Relaxed structures: Fm-3m PbF2(111) on P63/mmc Li3P(0001)

1 cell of PbF2(111) on 1 of Li3P(0001), with [1-10] along [11-20]; the film is strained by +1.3% and +1.3% in the plane and −1.3% along its normal. The learned potential PET-MAD placed the film on the substrate, for up to three pairs of terminations. DFT then relaxed up to 6 Å on each side of the interface, with the rest of the substrate held and the rest of the film rigid, and the same atoms of each slab alone.

The interface (12 F, 18 Li, 6 P and 6 Pb atoms), relaxed in r2SCAN+rVV10:
42
Lattice="4.221 0 0 -2.1105 3.6555 0 0 0 56" pbc="T T F"
Li 2.112 1.22 7.604
P -0.001 2.437 8.738
Li 4.221 0 8.851
Li 2.109 1.218 10.027
Li -0.002 2.437 11.263
Li 0 0 12.501
P 2.11 1.218 12.501
Li 0 2.437 13.752
Li 2.11 1.218 15.017
Li 0 0 16.268
P 0 2.437 16.268
Li 2.11 1.218 17.519
Li 0 2.437 18.784
Li 0 0 20.035
P 2.11 1.218 20.035
Li 0 2.437 21.286
Li 2.11 1.218 22.551
Li 4.218 0 23.795
P 0.001 2.434 23.796
Li 2.108 1.216 25.051
Li -0.001 2.433 26.29
Li 2.11 3.65 27.517
P 2.106 1.215 27.588
Li -0.003 2.431 28.715
F -0.007 2.43 30.483
Pb 2.106 1.213 31.087
F 2.105 3.65 31.915
F 2.105 1.213 33.582
Pb 2.105 3.649 34.419
F -0.007 2.429 35.23
F 2.103 3.647 36.946
Pb -0.007 2.429 37.767
F 2.104 1.21 38.588
F -0.007 2.428 40.305
Pb 2.103 1.21 41.126
F 2.104 3.647 41.947
F 2.103 1.21 43.664
Pb 2.098 3.652 44.504
F -0.008 2.433 45.413
F 2.106 3.647 46.94
Pb -0.015 2.429 47.841
F 2.103 1.214 48.434

The strained slab of Fm-3m PbF2(111) alone (12 F and 6 Pb atoms), relaxed in r2SCAN+rVV10:
18
Lattice="4.221 0 0 -2.1105 3.6555 0 0 0 32" pbc="T T F"
F -0.005 2.431 7.059
Pb 2.101 1.211 7.635
F 2.105 3.652 8.518
F 2.104 1.213 10.043
Pb 2.103 3.651 10.949
F -0.006 2.432 11.779
F 2.104 3.651 13.496
Pb -0.006 2.433 14.317
F 2.104 1.214 15.138
F -0.006 2.432 16.855
Pb 2.104 1.214 17.676
F 2.104 3.651 18.497
F 2.104 1.214 20.213
Pb 4.21 0 21.054
F -0.007 2.437 21.962
F 2.107 3.651 23.49
Pb -0.014 2.433 24.391
F 2.104 1.217 24.984
